Relaxed point defects in ZnGa4Sb4Te (R3m)

Each is one defect in a periodic cell, named by the atoms that it adds and removes. Nearby atoms may have rearranged, and its site needn't be the most stable one. Unless it was free, the lattice is the bulk crystal's, which may come from another functional.

One interstitial Ga atom (Ga29Sb28Te7Zn7, charge +3), loosely relaxed in r2SCAN:
71
Lattice="-8.6661 -7.505 0 2.1665 -11.2576 0 0 -2.5017 17.7261" pbc="T T T"
Zn -4.332 -15.019 0.122
Zn -6.483 -11.256 0.115
Zn -2.176 -11.261 0.108
Zn 2.145 -11.266 0.135
Zn -4.337 -7.495 0.063
Zn -0.023 -7.497 0.123
Zn -2.174 -3.728 0.088
Te -6.51 -16.265 0.986
Te -4.327 -12.527 1.007
Te -0.013 -12.51 0.995
Te -6.489 -8.756 0.98
Te -2.182 -8.758 0.98
Te -4.321 -5.009 0.979
Te 0.003 -4.99 0.979
Ga -6.521 -16.251 3.656
Ga -4.33 -12.499 3.676
Ga -0.018 -12.498 3.677
Ga -6.516 -8.746 3.656
Ga -2.184 -8.744 3.655
Ga -4.336 -4.993 3.653
Ga -0.014 -4.983 3.651
Sb -4.336 -17.511 4.472
Sb -6.5 -13.759 4.473
Sb -2.163 -13.773 4.511
Sb -4.337 -10.007 4.494
Sb -0.008 -10.006 4.49
Sb -2.161 -6.253 4.488
Sb -0.006 -2.501 4.497
Ga -4.347 -17.507 7.132
Ga -6.502 -13.755 7.13
Ga -0.015 -9.995 7.149
Ga -2.171 -13.764 7.172
Ga -4.347 -9.995 7.155
Ga -2.17 -6.242 7.15
Ga -0.016 -2.491 7.16
Sb -6.505 -18.762 8.001
Sb -4.333 -15.023 8.002
Sb -6.505 -11.267 7.991
Sb -2.167 -11.265 7.995
Sb -4.33 -7.499 7.991
Sb 0.01 -7.503 8.001
Sb -2.16 -3.763 8.045
Ga -6.496 -18.728 10.645
Ga -4.351 -15.011 10.648
Ga -6.494 -11.251 10.633
Ga -2.181 -11.251 10.635
Ga -4.341 -7.498 10.634
Ga 0.018 -7.496 10.646
Ga -2.155 -3.746 10.704
Sb -2.169 -16.269 11.529
Sb -4.329 -12.514 11.499
Sb 0.011 -12.495 11.518
Sb -6.495 -8.756 11.489
Sb -2.154 -8.758 11.479
Sb -6.489 -16.262 11.555
Sb 0.036 -5.015 11.555
Ga -4.437 -12.413 14.112
Ga -2.214 -8.891 14.086
Ga -6.416 -8.704 14.103
Ga -6.494 -16.288 14.186
Ga -2.417 -16.297 14.165
Ga -0.052 -12.347 14.16
Ga 0.233 -5.093 14.204
Ga 0.009 -15.005 14.615
Sb -4.422 -17.589 15.228
Sb -6.368 -13.853 15.222
Sb -2.321 -13.743 15.184
Sb -8.508 -10.029 15.207
Sb -4.353 -10 15.166
Sb -0.007 -9.922 15.226
Sb -2.136 -6.337 15.162

One interstitial Ga atom (Ga29Sb28Te7Zn7, charge +1), relaxed in r2SCAN:
71
Lattice="-8.6661 -7.505 0 2.1665 -11.2576 0 0 -2.5017 17.7261" pbc="T T T"
Zn -6.485 -11.26 0.048
Zn -2.173 -11.257 0.033
Zn -4.336 -7.5 0.02
Zn -4.355 -15.018 0.061
Zn 2.163 -11.263 0.051
Zn -0.006 -7.492 0.06
Zn -2.178 -3.747 0.055
Te -6.512 -16.271 0.986
Te -4.323 -12.518 0.973
Te -0.003 -12.507 0.972
Te -6.49 -8.755 0.964
Te -2.17 -8.759 0.962
Te -4.339 -5.01 0.969
Te 0.005 -4.994 0.974
Ga -6.518 -16.258 3.644
Ga -4.343 -12.503 3.631
Ga -0.01 -12.5 3.634
Ga -2.18 -8.753 3.621
Ga -6.504 -8.746 3.624
Ga -4.344 -4.998 3.63
Ga -0.009 -4.988 3.635
Sb -4.333 -17.516 4.479
Sb -6.501 -13.763 4.478
Sb -2.17 -13.765 4.469
Sb -4.333 -10.014 4.477
Sb -0.008 -10.015 4.486
Sb -2.163 -6.264 4.461
Sb 0.009 -2.499 4.469
Ga -4.339 -17.5 7.144
Ga -6.504 -13.748 7.14
Ga -2.186 -13.742 7.124
Ga -4.345 -9.994 7.139
Ga -0.011 -10.002 7.148
Ga -2.175 -6.259 7.119
Ga 0.003 -2.483 7.125
Sb -2.165 -3.753 7.941
Sb -6.494 -18.765 8.014
Sb -4.33 -15.011 8.019
Sb -6.499 -11.26 8.012
Sb -2.169 -11.259 8.013
Sb -4.328 -7.506 8.013
Sb 0.004 -7.507 8.006
Ga -2.173 -3.754 10.593
Ga -6.488 -18.749 10.67
Ga -4.36 -14.991 10.684
Ga -6.484 -11.243 10.671
Ga -2.184 -11.247 10.671
Ga -4.335 -7.522 10.674
Ga -0.011 -7.524 10.665
Sb 0.037 -5.033 11.546
Sb -6.502 -16.27 11.57
Sb -2.192 -16.287 11.558
Sb -4.324 -12.508 11.57
Sb 0.01 -12.485 11.553
Sb -6.494 -8.762 11.56
Sb -2.159 -8.766 11.566
Ga -0.005 -15.023 13.388
Ga -6.513 -16.251 14.226
Ga -4.321 -12.463 14.226
Ga -6.49 -8.764 14.214
Ga -2.195 -8.747 14.221
Ga -2.312 -16.32 14.291
Ga 0.009 -12.385 14.279
Ga 0.1 -5.073 14.28
Sb -2.183 -13.751 15.144
Sb -4.328 -9.994 15.141
Sb -4.432 -17.571 15.184
Sb -6.394 -13.792 15.168
Sb -0.001 -9.927 15.181
Sb -2.183 -6.275 15.164
Sb 0.042 -2.516 15.158

Sb in place of one Zn atom (Ga28Sb29Te7Zn6, charge +1), relaxed in r2SCAN:
70
Lattice="-8.6661 -7.505 0 2.1665 -11.2576 0 0 -2.5017 17.7261" pbc="T T T"
Sb 2.158 -11.265 0.257
Te -6.458 -15.903 0.997
Te -0.344 -12.668 0.999
Te -4.373 -12.535 0.975
Te -6.163 -8.947 0.993
Te -2.069 -8.756 0.975
Te -4.347 -5.089 0.98
Te -0.051 -4.95 0.978
Ga -4.352 -12.504 3.643
Ga -0.049 -12.516 3.648
Ga -6.47 -8.77 3.641
Ga -2.171 -8.745 3.641
Ga -4.341 -5.009 3.646
Ga -0.021 -4.992 3.645
Ga -6.507 -16.219 3.656
Sb -2.189 -13.782 4.511
Sb -6.508 -13.742 4.522
Sb -4.307 -10.025 4.516
Sb 0.007 -10.015 4.472
Sb -6.505 -6.27 4.47
Sb -2.166 -6.263 4.503
Sb 0.002 -2.495 4.458
Ga -4.351 -17.511 7.15
Ga -0.012 -2.485 7.139
Ga -2.179 -13.762 7.176
Ga -6.51 -13.735 7.183
Ga -4.333 -10.001 7.18
Ga -0.003 -10.002 7.154
Ga -2.176 -6.246 7.173
Sb -6.499 -18.771 8.035
Sb -4.338 -15.021 8.029
Sb -2.156 -11.268 8.033
Sb -6.505 -11.245 8.036
Sb -4.337 -7.506 8.033
Sb 0.004 -7.509 8.031
Sb -2.155 -3.753 8.032
Ga -6.504 -18.759 10.703
Ga -4.339 -15.009 10.69
Ga -2.167 -11.255 10.695
Ga -6.507 -11.246 10.699
Ga -4.342 -7.5 10.696
Ga -0.001 -7.496 10.695
Ga -2.167 -3.742 10.697
Sb -2.158 -16.264 11.549
Sb -4.33 -12.517 11.547
Sb -2.158 -8.761 11.544
Sb -6.491 -16.269 11.556
Sb 0.011 -12.517 11.583
Sb -6.497 -8.763 11.586
Sb 0.007 -5.004 11.581
Ga -6.503 -16.256 14.205
Ga -2.168 -16.244 14.199
Ga -4.343 -12.501 14.198
Ga -0.061 -12.47 14.249
Ga -6.451 -8.725 14.249
Ga -2.166 -8.743 14.189
Ga -0.011 -5.047 14.249
Sb -4.315 -17.497 15.096
Sb -6.482 -13.777 15.103
Sb -2.188 -13.767 15.114
Sb -4.296 -10.023 15.096
Sb 0.006 -9.984 15.105
Sb -2.186 -6.271 15.11
Sb 0.001 -2.498 15.065
Zn -4.195 -17.481 17.674
Zn -6.525 -13.886 17.686
Zn -2.312 -13.701 17.7
Zn -4.178 -10.019 17.677
Zn -0.042 -9.905 17.687
Zn -2.238 -6.357 17.694

Zn in place of one Te atom (Ga28Sb28Te6Zn8, charge -2), relaxed in r2SCAN:
70
Lattice="-8.6661 -7.505 0 2.1665 -11.2576 0 0 -2.5017 17.7261" pbc="T T T"
Zn -0.018 -7.706 0.03
Zn -6.479 -11.361 0.09
Zn -2.252 -11.438 0.096
Zn -4.334 -7.536 0.064
Zn -2.08 -3.579 0.073
Te 0.185 -12.266 0.928
Te -4.424 -12.836 0.957
Te -2.266 -8.88 0.959
Te -6.508 -8.79 0.971
Te -0.046 -5.065 0.956
Te -4.233 -5.006 0.983
Zn -6.813 -16.141 1.066
Ga -6.428 -16.182 3.399
Ga -4.376 -12.516 3.592
Ga 0.02 -12.416 3.586
Ga -2.144 -8.768 3.618
Ga -6.481 -8.698 3.636
Ga -4.318 -4.995 3.647
Ga 0.045 -4.991 3.615
Sb -2.14 -13.726 4.437
Sb -4.335 -17.465 4.503
Sb -6.482 -13.783 4.54
Sb -4.319 -10.018 4.463
Sb 0.089 -9.937 4.48
Sb -2.124 -6.258 4.465
Sb 0.015 -2.482 4.46
Ga -4.324 -17.497 7.144
Ga -2.168 -13.741 7.112
Ga -4.341 -10.001 7.128
Ga -0.029 -9.984 7.122
Ga -2.145 -6.241 7.125
Ga -0.011 -2.478 7.131
Ga -6.504 -13.717 7.173
Sb -6.507 -18.747 8.022
Sb -4.323 -15.001 8.038
Sb -2.17 -11.26 8.036
Sb -6.501 -11.237 8.049
Sb -4.308 -7.501 8.007
Sb -2.162 -3.751 8.03
Sb 0.016 -7.504 8.05
Ga -6.533 -18.756 10.69
Ga -4.345 -15.005 10.71
Ga -2.199 -11.25 10.706
Ga -6.518 -11.249 10.707
Ga -4.342 -7.492 10.657
Ga -0.016 -7.508 10.712
Ga -2.193 -3.752 10.706
Sb -6.497 -8.751 11.532
Sb -6.503 -16.275 11.615
Sb -2.177 -16.28 11.606
Sb -4.347 -12.517 11.615
Sb -0.023 -12.52 11.589
Sb -2.193 -8.754 11.582
Sb -0.007 -5.015 11.598
Ga -6.535 -8.735 14.173
Ga -6.551 -16.287 14.303
Ga -2.219 -16.274 14.292
Ga -4.367 -12.511 14.296
Ga -0.051 -12.498 14.265
Ga -2.226 -8.743 14.251
Ga -0.026 -5.014 14.275
Sb -0.083 -10.009 15.145
Sb -0.004 -2.497 15.081
Sb -4.368 -17.565 15.19
Sb -6.521 -13.786 15.183
Sb -2.197 -13.79 15.184
Sb -4.381 -10.004 15.152
Sb -2.188 -6.254 15.174
Zn -6.019 -20.685 17.588
Zn -4.552 -18.479 17.699

Zn in place of one Te atom (Ga28Sb28Te6Zn8, charge +1, atomic moments summing to 0.5 μB), loosely relaxed in r2SCAN:
70
Lattice="-8.6661 -7.505 0 2.1665 -11.2576 0 0 -2.5017 17.7261" pbc="T T T"
Zn -2.165 -11.308 0.011
Zn -4.323 -7.5 0.013
Zn -2.119 -3.736 0.015
Zn -6.409 -16.322 0.873
Te -4.363 -12.551 0.988
Te 0.049 -12.47 0.99
Te -2.164 -8.813 1.007
Te -6.498 -8.734 0.988
Te -4.318 -4.991 0.981
Te 0.047 -5.013 1.012
Ga -6.561 -16.217 3.406
Ga -4.372 -12.5 3.668
Ga -0.014 -12.483 3.666
Ga -2.176 -8.758 3.682
Ga -6.525 -8.713 3.664
Ga -4.357 -4.986 3.657
Ga 0.001 -4.991 3.693
Sb -4.389 -17.468 4.453
Sb -6.506 -13.798 4.503
Sb -2.173 -13.749 4.499
Sb -4.354 -10.003 4.499
Sb 0.023 -9.992 4.489
Sb -2.177 -6.253 4.498
Sb -0.005 -2.494 4.51
Ga -4.357 -17.488 7.141
Ga -6.509 -13.763 7.176
Ga -2.171 -13.746 7.169
Ga -4.349 -9.993 7.17
Ga -0.003 -9.997 7.162
Ga -2.177 -6.242 7.167
Ga -0.009 -2.493 7.177
Sb -6.496 -18.764 8.04
Sb -4.326 -15.011 8.041
Sb -6.499 -11.266 8.037
Sb -2.169 -11.255 8.03
Sb -4.336 -7.502 8.026
Sb -0.004 -7.513 8.041
Sb -2.165 -3.757 8.047
Ga -6.501 -18.759 10.705
Ga -4.333 -15.008 10.707
Ga -6.498 -11.262 10.701
Ga -2.172 -11.254 10.696
Ga -4.332 -7.504 10.698
Ga -0.005 -7.505 10.703
Ga -2.173 -3.751 10.71
Sb -6.492 -16.268 11.576
Sb -2.159 -16.279 11.584
Sb -4.323 -12.52 11.578
Sb 0.004 -12.518 11.572
Sb -6.485 -8.769 11.561
Sb -2.152 -8.771 11.586
Sb 0.007 -5.015 11.576
Ga -2.139 -16.259 14.245
Ga -6.491 -16.235 14.231
Ga -4.327 -12.505 14.238
Ga -0.022 -12.538 14.227
Ga -6.471 -8.764 14.209
Ga 0.006 -5.02 14.236
Ga -2.169 -8.757 14.26
Sb -4.327 -17.534 15.079
Sb -6.482 -13.76 15.129
Sb -2.166 -13.781 15.14
Sb -4.314 -10.025 15.14
Sb 0.047 -10.047 15.105
Sb -2.141 -6.27 15.142
Sb 0.02 -2.503 15.064
Zn -4.222 -17.484 17.647
Zn -8.631 -10.118 17.633
Zn -6.486 -13.76 17.722
Zn -0.177 -9.927 17.671

Zn in place of one Te atom (Ga28Sb28Te6Zn8, charge -1, atomic moments summing to 0.5 μB), relaxed in r2SCAN:
70
Lattice="-8.6661 -7.505 0 2.1665 -11.2576 0 0 -2.5017 17.7261" pbc="T T T"
Zn -6.437 -11.352 0.062
Zn -2.206 -11.449 0.075
Zn -0.044 -7.559 0.104
Zn -4.261 -7.53 0.056
Zn -2.096 -3.581 0.059
Te -4.396 -12.82 0.945
Te 0.205 -12.291 0.941
Te -2.193 -8.89 0.992
Te -6.438 -8.788 0.973
Te -4.253 -4.999 0.962
Te -0.013 -5.012 0.985
Zn -6.712 -16.173 1.059
Ga -6.626 -16.169 3.459
Ga -4.397 -12.516 3.585
Ga -0.019 -12.434 3.589
Ga -6.526 -8.692 3.64
Ga -4.378 -4.982 3.627
Ga -0.007 -4.971 3.648
Ga -2.196 -8.755 3.654
Sb -4.42 -17.443 4.442
Sb -2.176 -13.728 4.447
Sb -6.526 -13.762 4.536
Sb -4.367 -10.016 4.47
Sb -0.007 -9.974 4.533
Sb -2.183 -6.24 4.469
Sb -0.024 -2.47 4.478
Ga -4.354 -17.489 7.112
Ga -2.179 -13.742 7.123
Ga -4.353 -10.001 7.138
Ga -2.173 -6.231 7.132
Ga -0.021 -2.48 7.146
Ga -6.521 -13.732 7.177
Ga -0.038 -9.992 7.178
Sb -6.509 -18.754 8.032
Sb -4.335 -15.006 8.033
Sb -6.51 -11.248 8.042
Sb -4.33 -7.497 7.996
Sb -2.172 -3.746 8.035
Sb -2.185 -11.265 8.051
Sb -0.01 -7.502 8.051
Ga -6.524 -18.762 10.699
Ga -4.345 -15.015 10.707
Ga -6.511 -11.269 10.698
Ga -2.191 -11.261 10.718
Ga -4.332 -7.499 10.661
Ga -0.021 -7.511 10.712
Ga -2.186 -3.748 10.709
Sb -6.486 -8.769 11.511
Sb -6.505 -16.278 11.601
Sb -2.168 -16.283 11.587
Sb -4.34 -12.528 11.605
Sb -0.011 -12.521 11.608
Sb -2.177 -8.769 11.604
Sb -0.004 -5.019 11.589
Ga -6.5 -8.756 14.144
Ga -6.524 -16.278 14.279
Ga -2.177 -16.273 14.261
Ga -4.348 -12.519 14.279
Ga -0.026 -12.513 14.287
Ga -2.19 -8.757 14.289
Ga 0 -5.018 14.259
Sb -4.333 -17.566 15.109
Sb 0.032 -2.507 15.08
Sb -6.5 -13.787 15.169
Sb -2.18 -13.798 15.173
Sb -4.351 -10.021 15.153
Sb -0.01 -10.03 15.193
Sb -2.159 -6.254 15.17
Zn -4.515 -18.412 17.586
Zn -8.097 -9.495 17.58

Zn in place of one Sb atom (Ga28Sb27Te7Zn8, charge +1), relaxed in r2SCAN:
70
Lattice="-8.6661 -7.505 0 2.1665 -11.2576 0 0 -2.5017 17.7261" pbc="T T T"
Zn -6.527 -11.237 0.642
Te -4.292 -12.521 0.916
Te -6.506 -16.271 0.97
Te -0.01 -12.509 0.975
Te -6.508 -8.685 0.963
Te -2.155 -8.737 0.962
Te -4.356 -5.014 0.956
Te -0.077 -5.015 0.957
Ga -6.527 -16.238 3.633
Ga -4.352 -12.482 3.621
Ga -0.022 -12.48 3.634
Ga -2.186 -8.733 3.629
Ga -4.359 -4.982 3.616
Ga -0.031 -4.981 3.648
Ga -6.527 -8.726 3.654
Sb -4.346 -17.492 4.489
Sb -2.174 -13.751 4.471
Sb -6.509 -13.746 4.473
Sb -4.344 -9.997 4.483
Sb -0.012 -9.995 4.492
Sb -2.188 -6.247 4.492
Sb -0.016 -2.489 4.495
Ga -6.515 -13.738 7.146
Ga -2.173 -13.742 7.139
Ga -4.337 -17.494 7.157
Ga -4.35 -9.995 7.163
Ga -0.015 -9.987 7.163
Ga -2.181 -6.235 7.161
Ga -0.011 -2.49 7.169
Sb -6.496 -18.751 8.024
Sb -4.331 -14.999 8.002
Sb -6.503 -11.261 8.044
Sb -2.169 -11.259 8.024
Sb -4.333 -7.504 8.033
Sb -0.002 -7.497 8.031
Sb -2.17 -3.747 8.032
Ga -6.487 -18.765 10.689
Ga -4.324 -14.984 10.655
Ga -6.514 -11.285 10.712
Ga -2.169 -11.248 10.69
Ga -4.335 -7.502 10.7
Ga -0.019 -7.462 10.696
Ga -2.166 -3.749 10.698
Sb -6.489 -16.231 11.54
Sb -2.168 -16.258 11.558
Sb -4.321 -12.52 11.593
Sb 0.014 -12.501 11.555
Sb -6.49 -8.773 11.564
Sb -2.16 -8.765 11.571
Sb -0.012 -4.999 11.637
Ga -6.406 -16.294 14.182
Ga -2.144 -16.243 14.215
Ga 0.111 -12.465 14.197
Ga -6.483 -8.826 14.213
Ga -2.192 -8.807 14.23
Ga -4.303 -12.713 14.26
Ga 0.034 -5.149 14.337
Zn -6.511 -13.706 14.668
Sb -4.292 -17.527 15.113
Sb -2.05 -13.735 15.11
Sb -4.351 -10.137 15.099
Sb 0.057 -9.928 15.119
Sb -2.219 -6.291 15.111
Sb 0.026 -2.55 15.11
Zn -4.365 -17.549 17.71
Zn -2.123 -13.706 17.703
Zn 2.105 -13.744 17.702
Zn -4.301 -9.994 17.69
Zn 0.019 -10.023 17.718
Zn -2.25 -6.216 17.697

Zn in place of one Sb atom (Ga28Sb27Te7Zn8, charge -1), relaxed in r2SCAN:
70
Lattice="-8.6661 -7.505 0 2.1665 -11.2576 0 0 -2.5017 17.7261" pbc="T T T"
Zn -6.522 -11.321 0.042
Zn -2.182 -11.272 0.022
Zn -4.344 -7.521 0.038
Zn -2.185 -3.79 0.02
Te -6.508 -16.281 0.88
Te -4.337 -12.537 1.01
Te -0.005 -12.531 0.98
Te -6.513 -8.79 0.975
Te -2.177 -8.782 0.994
Te -4.355 -5.018 0.991
Te -0.036 -5.034 0.989
Ga -6.465 -15.958 3.511
Ga 0.074 -12.468 3.648
Ga -6.533 -8.78 3.65
Ga -4.461 -12.779 3.712
Ga -2.217 -8.823 3.681
Ga 0.119 -5.25 3.69
Ga -4.361 -5.013 3.674
Sb -4.424 -17.464 4.464
Sb -2.117 -13.737 4.497
Sb -4.407 -10.141 4.489
Sb 0.085 -9.901 4.467
Sb -2.213 -6.284 4.482
Sb 0.006 -2.607 4.476
Zn -6.548 -13.728 4.585
Ga -6.49 -13.678 6.961
Ga -4.359 -17.453 7.134
Ga 0.008 -9.946 7.139
Ga -2.167 -6.266 7.146
Ga 0.018 -2.498 7.144
Ga -2.162 -13.755 7.163
Ga -4.381 -10.002 7.152
Sb -6.5 -18.757 8.023
Sb -4.364 -14.96 8.033
Sb -2.161 -11.236 8.004
Sb -4.355 -7.494 8.012
Sb 0.047 -7.46 8.026
Sb -2.151 -3.761 8.03
Sb -6.504 -11.275 8.086
Ga -6.51 -18.75 10.691
Ga -4.333 -14.995 10.688
Ga -6.514 -11.236 10.725
Ga -2.174 -11.249 10.675
Ga -4.353 -7.496 10.678
Ga -0.021 -7.497 10.68
Ga -2.163 -3.745 10.691
Sb -6.502 -16.256 11.574
Sb -2.157 -16.262 11.571
Sb -4.331 -12.506 11.586
Sb 0 -12.512 11.576
Sb -2.18 -8.763 11.57
Sb -6.503 -8.749 11.595
Sb 0.003 -5.017 11.593
Ga -6.515 -16.26 14.239
Ga -2.176 -16.263 14.232
Ga -0.017 -12.504 14.242
Ga -2.198 -8.756 14.235
Ga -4.344 -12.509 14.251
Ga -6.512 -8.749 14.254
Ga -0.01 -5.017 14.253
Sb -4.33 -17.517 15.122
Sb -2.168 -13.778 15.138
Sb -0.018 -10.014 15.117
Sb -2.176 -6.269 15.139
Sb -0.005 -2.519 15.119
Sb -6.498 -13.777 15.153
Sb -4.342 -10.022 15.151
Zn -4.336 -17.495 17.718
Zn -0.027 -9.999 17.719
Zn -0.011 -2.551 17.72

Ga in place of one Te atom (Ga29Sb28Te6Zn7, charge +1), loosely relaxed in r2SCAN:
70
Lattice="-8.6661 -7.505 0 2.1665 -11.2576 0 0 -2.5017 17.7261" pbc="T T T"
Zn -2.136 -11.307 0.003
Zn -2.118 -3.777 0.013
Te -4.36 -12.504 0.993
Te 0.041 -12.526 0.981
Te -2.154 -8.817 1.02
Te -6.545 -8.733 0.976
Te 0.053 -5.068 1.017
Te -4.308 -5.042 1.004
Ga -6.724 -16.67 1.159
Ga -6.549 -16.131 3.531
Ga -6.52 -8.705 3.649
Ga -4.371 -12.492 3.685
Ga -0.02 -12.458 3.65
Ga -2.184 -8.727 3.707
Ga -4.371 -4.957 3.688
Ga -0.016 -4.974 3.699
Sb -4.38 -17.461 4.475
Sb -2.17 -13.718 4.504
Sb -4.352 -9.987 4.497
Sb 0.004 -9.972 4.508
Sb -2.188 -6.222 4.518
Sb -0.012 -2.469 4.494
Sb -6.518 -13.729 4.559
Ga -4.354 -17.482 7.15
Ga -6.524 -13.727 7.205
Ga -2.179 -13.747 7.173
Ga -4.356 -9.987 7.167
Ga -0.01 -10.004 7.171
Ga -2.18 -6.228 7.19
Ga -0.014 -2.494 7.165
Sb -6.494 -18.766 8.035
Sb -4.343 -15.001 8.035
Sb -2.179 -11.253 8.033
Sb -6.503 -11.242 8.048
Sb -4.34 -7.497 8.032
Sb -0.006 -7.512 8.038
Sb -2.173 -3.742 8.045
Ga -6.497 -18.768 10.7
Ga -4.341 -15.021 10.693
Ga -6.498 -11.258 10.707
Ga -2.166 -11.26 10.698
Ga -4.344 -7.508 10.701
Ga -0.012 -7.514 10.69
Ga -2.182 -3.768 10.703
Sb 0.007 -5.031 11.543
Sb -6.497 -16.277 11.574
Sb -2.168 -16.285 11.579
Sb -4.32 -12.529 11.564
Sb 0.007 -12.53 11.56
Sb -6.489 -8.771 11.586
Sb -2.159 -8.774 11.568
Ga -6.499 -16.263 14.239
Ga -2.16 -16.295 14.239
Ga -4.325 -12.562 14.221
Ga -0.007 -12.553 14.206
Ga -6.49 -8.827 14.242
Ga -2.203 -8.765 14.233
Ga -0.006 -5.063 14.182
Sb 0 -2.584 15.047
Sb -4.343 -17.577 15.09
Sb -6.495 -13.783 15.112
Sb -2.15 -13.804 15.132
Sb -4.31 -10.078 15.121
Sb 0.025 -10.055 15.09
Sb -2.147 -6.294 15.139
Zn -3.953 -17.322 17.603
Zn 2.137 -13.765 17.6
Zn -0.203 -9.942 17.642
Zn -6.531 -13.751 17.702
Zn -4.36 -10.045 17.714

Ga in place of one Te atom (Ga29Sb28Te6Zn7, charge -3), relaxed in r2SCAN:
70
Lattice="-8.6661 -7.505 0 2.1665 -11.2576 0 0 -2.5017 17.7261" pbc="T T T"
Zn -6.469 -11.3 0.062
Zn -2.169 -11.21 0.063
Zn 0.202 -7.602 0.135
Zn -4.378 -7.537 0.065
Zn -2.18 -3.779 0.058
Zn -6.53 -18.578 0.153
Zn -4.54 -15.112 0.182
Ga -6.507 -16.296 0.741
Te -4.285 -12.524 0.977
Te -0.019 -12.54 0.954
Te -6.536 -8.809 0.958
Te -2.164 -8.706 0.961
Te -4.336 -5.029 0.965
Te 0.007 -5.009 0.967
Ga -6.51 -16.241 3.14
Ga -4.38 -12.501 3.635
Ga -0.039 -12.469 3.61
Ga -2.15 -8.773 3.619
Ga -6.499 -8.709 3.614
Ga -4.349 -5.033 3.62
Ga 0.044 -4.992 3.623
Sb -4.399 -17.465 4.445
Sb 0.074 -9.973 4.445
Sb -6.492 -13.849 4.454
Sb -2.175 -13.776 4.469
Sb -4.335 -10.004 4.486
Sb -2.139 -6.262 4.469
Sb -0.004 -2.488 4.459
Ga -4.337 -17.514 7.096
Ga -2.185 -13.768 7.129
Ga -6.508 -13.734 7.103
Ga -4.342 -10 7.146
Ga -0.031 -10.021 7.095
Ga -2.163 -6.26 7.131
Ga -0.008 -2.486 7.12
Sb -6.502 -18.764 8.026
Sb -4.344 -15.024 8.028
Sb -6.503 -11.256 8.039
Sb -2.173 -11.281 8.04
Sb -4.332 -7.507 8.034
Sb 0.016 -7.53 8.016
Sb -2.158 -3.76 8.017
Ga -6.515 -18.765 10.697
Ga -4.35 -15.021 10.699
Ga -6.513 -11.25 10.708
Ga -2.184 -11.275 10.709
Ga -4.352 -7.508 10.698
Ga -0.011 -7.523 10.681
Ga -2.168 -3.749 10.686
Sb -6.501 -16.283 11.612
Sb -2.155 -16.268 11.575
Sb -4.342 -12.532 11.606
Sb 0.003 -12.526 11.61
Sb -6.507 -8.764 11.618
Sb -2.177 -8.776 11.577
Sb 0.002 -5.035 11.572
Ga -6.501 -16.299 14.299
Ga -2.195 -16.268 14.253
Ga -4.35 -12.514 14.292
Ga 0.01 -12.495 14.301
Ga -2.177 -8.767 14.253
Ga -6.551 -8.743 14.309
Ga -0.015 -4.999 14.25
Sb -4.306 -17.516 15.223
Sb -6.509 -13.79 15.156
Sb -2.158 -13.775 15.159
Sb -4.346 -10.016 15.159
Sb -0.025 -10.005 15.194
Sb -2.172 -6.271 15.151
Sb -0.009 -2.552 15.208

Ga in place of one Te atom (Ga29Sb28Te6Zn7, charge -2, atomic moments summing to 0.5 μB), loosely relaxed in r2SCAN:
70
Lattice="-8.6661 -7.505 0 2.1665 -11.2576 0 0 -2.5017 17.7261" pbc="T T T"
Zn -6.436 -18.58 0.022
Zn -4.434 -15.267 0.104
Zn -6.482 -11.306 0.06
Zn -2.205 -11.284 0.06
Zn 0.116 -7.679 0.121
Zn -4.358 -7.524 0.054
Zn -2.118 -3.722 0.056
Ga -6.543 -16.255 0.826
Te -4.34 -12.63 0.968
Te 0.044 -12.452 0.96
Te -6.523 -8.782 0.971
Te -2.207 -8.774 0.97
Te 0.007 -5.054 0.966
Te -4.271 -5.017 0.979
Ga -6.509 -16.212 3.249
Ga -4.378 -12.507 3.632
Ga -0.018 -12.453 3.625
Ga -2.158 -8.771 3.632
Ga -6.506 -8.702 3.639
Ga -4.343 -5.018 3.643
Ga 0.035 -4.991 3.626
Sb -4.39 -17.46 4.463
Sb -6.495 -13.823 4.484
Sb -2.166 -13.759 4.469
Sb -4.34 -10.008 4.482
Sb 0.066 -9.963 4.463
Sb -2.141 -6.261 4.475
Sb -0.003 -2.49 4.471
Ga -4.337 -17.508 7.112
Ga -2.179 -13.757 7.135
Ga -6.509 -13.74 7.13
Ga -4.345 -10.003 7.145
Ga -0.02 -10.003 7.114
Ga -2.164 -6.259 7.138
Ga -0.014 -2.489 7.137
Sb -6.501 -18.762 8.026
Sb -4.337 -15.02 8.033
Sb -6.504 -11.257 8.039
Sb -2.167 -11.267 8.033
Sb -4.331 -7.508 8.025
Sb 0.013 -7.519 8.034
Sb -2.164 -3.764 8.027
Ga -6.521 -18.761 10.695
Ga -4.35 -15.016 10.703
Ga -6.515 -11.255 10.704
Ga -2.186 -11.265 10.702
Ga -4.35 -7.506 10.687
Ga -0.014 -7.518 10.697
Ga -2.182 -3.75 10.696
Sb -6.504 -16.279 11.612
Sb -2.166 -16.275 11.581
Sb -4.342 -12.526 11.599
Sb -0.006 -12.522 11.594
Sb -6.505 -8.764 11.583
Sb -2.182 -8.77 11.578
Sb -0.004 -5.025 11.58
Ga -2.19 -8.757 14.25
Ga -6.533 -16.286 14.297
Ga -2.196 -16.263 14.257
Ga -4.351 -12.508 14.279
Ga -0.018 -12.485 14.273
Ga -6.527 -8.737 14.254
Ga -0.016 -5.007 14.253
Sb -0.005 -2.517 15.13
Sb -4.331 -17.525 15.183
Sb -6.507 -13.778 15.16
Sb -2.17 -13.776 15.159
Sb -4.351 -10.011 15.153
Sb -0.048 -10.007 15.191
Sb -2.175 -6.262 15.155
